Relaxed surfaces of ScY2N3 (Immm)

Miller indices refer to the conventional cell with roughly a = 3.4 Å, b = 10.1 Å, c = 4.8 Å. A slab's termination, or an adsorbate's site, needn't be the most stable one. Unless it was free, the lattice is the bulk crystal's, which may come from another functional.

A (130) slab (15 N, 5 Sc and 10 Y atoms), relaxed in r2SCAN:
30
Lattice="4.7899 0 0 -2.3949 7.1492 0 0 0 24.9597" pbc="T T F"
Y 2.395 0.054 7.719
Y 2.395 4.716 7.693
N 2.395 2.375 7.802
N 0 4.651 7.758
N 0 0.068 7.871
Sc 0 2.362 7.911
N 0 2.322 10.046
N 2.395 0.005 10.061
Y 2.395 2.384 10.118
Y 0 4.794 10.091
N 2.395 4.833 10.119
Sc 2.395 7.122 10.06
N 2.395 7.079 12.422
Y 0 2.401 12.508
N 2.395 2.464 12.538
N 0 4.771 12.48
Sc 2.395 4.771 12.48
Y 0 7.142 12.452
Y 0 0.009 14.842
N 2.395 4.71 14.841
N 2.395 0.071 14.914
N 0 2.388 14.899
Sc 2.395 2.42 14.899
Y 0 4.749 14.869
Sc 2.395 0.032 17.049
N 2.395 2.325 17.088
N 0 0.018 17.157
Y 0 2.339 17.241
N 0 4.892 17.202
Y 2.395 4.827 17.266

A (001) slab (15 N, 5 Sc and 10 Y atoms), relaxed in r2SCAN:
30
Lattice="3.3665 0 0 0 10.1215 0 0 0 24.8797" pbc="T T F"
N 1.683 1.596 7.741
Y 0 3.342 7.671
Y 0 6.78 7.671
N 1.683 8.526 7.741
Sc 0 0 7.822
N 1.683 5.061 7.778
N 0 0 10.05
N 0 3.452 10.007
Sc 1.683 5.061 9.974
N 0 6.67 10.007
Y 1.683 1.691 10.065
Y 1.683 8.431 10.065
Sc 0 0 12.44
N 1.683 1.601 12.44
Y 0 3.409 12.44
N 1.683 5.061 12.44
Y 0 6.713 12.44
N 1.683 8.52 12.44
N 0 0 14.83
Y 1.683 1.691 14.814
Y 1.683 8.431 14.814
N 0 3.452 14.872
Sc 1.683 5.061 14.905
N 0 6.67 14.872
Sc 0 0 17.058
N 1.683 1.596 17.139
N 1.683 5.061 17.102
N 1.683 8.526 17.139
Y 0 3.342 17.208
Y 0 6.78 17.208

A (150) slab (18 N, 6 Sc and 12 Y atoms), relaxed in r2SCAN:
36
Lattice="4.7899 0 0 -2.3949 9.8206 0 0 0 25.1081" pbc="T T F"
Y 2.395 6.623 7.658
N 0 6.641 7.854
N 2.395 8.684 8.328
Sc 0 8.654 8.456
Y 0 1.128 8.807
N 2.395 1.083 8.847
Y 2.395 3.405 9.398
N 0 3.444 9.538
Sc 0 5.721 9.775
N 2.395 5.76 9.785
N 0 8.079 10.53
Y 2.395 8.088 10.6
N 0 0.634 11.143
Y 2.395 0.583 11.157
Sc 0 2.903 11.627
N 2.395 2.912 11.627
N 0 5.163 12.217
Y 2.395 5.213 12.22
Y 0 7.493 12.888
N 2.395 7.543 12.891
N 0 9.793 13.481
Sc 2.395 9.803 13.482
N 0 2.251 13.965
Y 2.395 2.302 13.951
Y 0 4.617 14.508
N 2.395 4.626 14.578
N 0 6.946 15.323
Sc 2.395 6.985 15.333
N 2.395 9.261 15.57
Y 0 9.301 15.71
Y 0 1.757 16.301
N 2.395 1.802 16.261
Sc 2.395 4.052 16.652
N 0 4.022 16.78
N 2.395 6.065 17.254
Y 0 6.083 17.45

A (110) slab (15 N, 5 Sc and 10 Y atoms), relaxed in r2SCAN:
30
Lattice="4.7899 0 0 -2.3949 5.3333 0 0 0 30.2643" pbc="T T F"
Y 2.395 1.855 7.681
N 0 1.769 7.824
N 2.395 0.041 8.848
Sc 0 0.047 8.946
Y 0 3.237 9.617
N 2.395 3.198 9.616
N 0 0.924 10.912
Y 2.395 1.074 10.898
N 0 4.26 11.946
Sc 2.395 4.292 12.005
Y 0 2.183 12.98
N 2.395 2.239 13.033
N 2.395 5.24 14.037
Y 0 5.328 14.072
N 0 3.208 15.132
Sc 2.395 3.208 15.132
Y 0 1.089 16.193
N 2.395 1.177 16.227
N 2.395 4.178 17.231
Y 0 4.233 17.285
Sc 2.395 2.125 18.259
N 0 2.157 18.318
Y 0 0.009 19.366
N 2.395 0.159 19.352
Y 0 3.179 20.647
N 2.395 3.218 20.649
Sc 2.395 1.036 21.318
N 0 1.042 21.416
N 0 4.648 22.44
Y 2.395 4.562 22.583
